Relaxed surfaces of TaTi3N4 (Pm-3m)

Miller indices refer to the conventional cell with roughly a = 4.3 Å. A slab's termination, or an adsorbate's site, needn't be the most stable one. Unless it was free, the lattice is the bulk crystal's, which may come from another functional.

A (100) slab with H added as an adsorbate (HN16Ta4Ti12), relaxed in RPBE with the first 16 atoms held:
33
Lattice="4.3219 4.3219 0 -4.3219 4.3219 0 0 0 21.3829" pbc="T T F"
N 0 0 6.138
N 0 4.322 6.138
N -2.161 2.161 6.16
N 2.161 2.161 6.16
Ti 0 2.161 6.317
Ti -2.161 4.322 6.317
Ti 2.161 4.322 6.317
Ti 0 6.483 6.317
Ta 0 0 8.361
Ti -2.161 2.161 8.361
N 0 2.161 8.361
Ti 2.161 2.161 8.361
N -2.161 4.322 8.361
Ta 0 4.322 8.361
N 2.161 4.322 8.361
N 0 6.483 8.361
N 0 0 10.511
N -2.161 2.161 10.541
N 2.161 2.161 10.541
N 0 4.322 10.549
Ti 0 2.103 10.561
Ti -2.219 4.322 10.561
Ti 2.219 4.322 10.562
Ti 0 6.541 10.561
Ti -2.161 2.162 12.568
Ti 2.161 2.16 12.568
Ta 0.001 4.322 12.564
N 0 2.179 12.775
N -2.143 4.322 12.774
N 2.143 4.322 12.776
Ta 4.321 4.322 12.778
N 0 6.465 12.775
H 0 0 14.597

A (100) slab with H added as an adsorbate (HN16Ta4Ti12), relaxed in RPBE with the first 16 atoms held:
33
Lattice="4.3219 4.3219 0 -4.3219 4.3219 0 0 0 21.3829" pbc="T T F"
N 0 2.161 6.1
N -2.161 4.322 6.1
N 2.161 4.322 6.1
N 0 6.483 6.1
Ta 0 0 6.325
Ta 0 4.322 6.325
Ti -2.161 2.161 6.355
Ti 2.161 2.161 6.355
N 0 0 8.361
N -2.161 2.161 8.361
Ti 0 2.161 8.361
N 2.161 2.161 8.361
Ti -2.161 4.322 8.361
N 0 4.322 8.361
Ti 2.161 4.322 8.361
Ti 0 6.483 8.361
Ti -2.126 2.161 10.513
N 0 2.161 10.531
Ti 2.126 2.161 10.513
N -2.161 4.322 10.538
N 2.161 4.322 10.538
N 0 6.483 10.537
Ta 0 0.03 10.581
Ta 0 4.292 10.581
Ti -2.162 4.323 12.603
Ti 2.16 4.32 12.603
Ti 0 6.483 12.575
N -2.148 6.483 12.703
N 2.146 6.483 12.704
Ti -0.003 2.161 12.827
N -0.001 4.334 12.753
N -0.001 8.632 12.753
H -0.002 2.161 14.579
